Relaxed surfaces of Gd2WO6 (P212121)

Miller indices refer to the conventional cell with roughly a = 5.3 Å, b = 9.2 Å, c = 10.0 Å. A slab's termination, or an adsorbate's site, needn't be the most stable one. Unless it was free, the lattice is the bulk crystal's, which may come from another functional.

A (011) slab (16 Gd, 48 O and 8 W atoms), relaxed in r2SCAN:
72
Lattice="5.2854 0 0 0 13.5658 0 0 0 29.787" pbc="T T F"
O 3.777 13.443 7.849
O 0.588 1.869 8.142
O 0.946 12.483 8.126
W 5.284 0.349 8.71
O 1.534 7.833 8.734
O 0.455 4.921 8.944
Gd 2.393 6.006 8.973
Gd 2.66 12.242 9.446
O 3.551 3.971 10.11
O 1.312 0.196 10.34
O 4.105 0.452 10.279
O 4.094 6.629 10.402
Gd 0.447 8.333 10.479
O 1.771 10.329 10.464
W 5.067 4.881 10.635
Gd 2.56 2.053 10.963
O 1.346 6.239 11.035
O 0.852 3.527 11.339
O 3.67 11.704 11.537
O 3.958 9.038 11.955
W 2.582 10.357 12.183
Gd 5.208 13.333 12.259
O 4.412 5.074 12.48
O 1.479 8.713 12.544
Gd 2.978 6.853 12.563
O 4.037 1.861 12.682
O 1.543 1.263 12.946
O 1.1 11.38 12.879
Gd 0.19 3.412 13.618
O 3.193 10.43 14.024
Gd 0.03 9.639 14.122
O 3.755 13.257 14.074
O 4.482 7.429 14.248
W 2.953 1.39 14.322
O 2.308 3.206 14.438
O 1.747 6.005 14.426
O 4.389 2.015 15.367
O 4.951 4.813 15.355
O 1.84 0.59 15.545
W 0.311 6.629 15.471
O 1.112 8.328 15.719
Gd 2.673 11.946 15.671
O 0.551 11.155 15.769
Gd 2.833 4.607 16.175
O 4.185 6.756 16.847
O 3.742 10.206 16.914
O 1.394 6.158 17.111
Gd 0.335 1.166 17.23
O 4.121 12.873 17.249
O 1.769 2.945 17.312
Gd 2.565 8.253 17.533
W 5.225 11.228 17.61
O 1.316 12.547 17.838
O 1.028 9.882 18.256
O 3.495 4.493 18.454
O 3.989 1.781 18.758
Gd 5.203 5.967 18.83
W 2.424 3.138 19.158
O 4.413 11.256 19.329
Gd 3.09 13.252 19.314
O 1.451 1.391 19.391
O 1.462 7.568 19.514
O 3.955 7.824 19.452
O 0.908 4.049 19.683
Gd 0.017 9.344 20.347
Gd 5.036 2.014 20.82
O 3.098 3.098 20.849
O 4.177 0.186 21.059
W 2.641 7.67 21.083
O 3.231 6.15 21.651
O 3.588 9.103 21.666
O 1.134 8.142 21.944
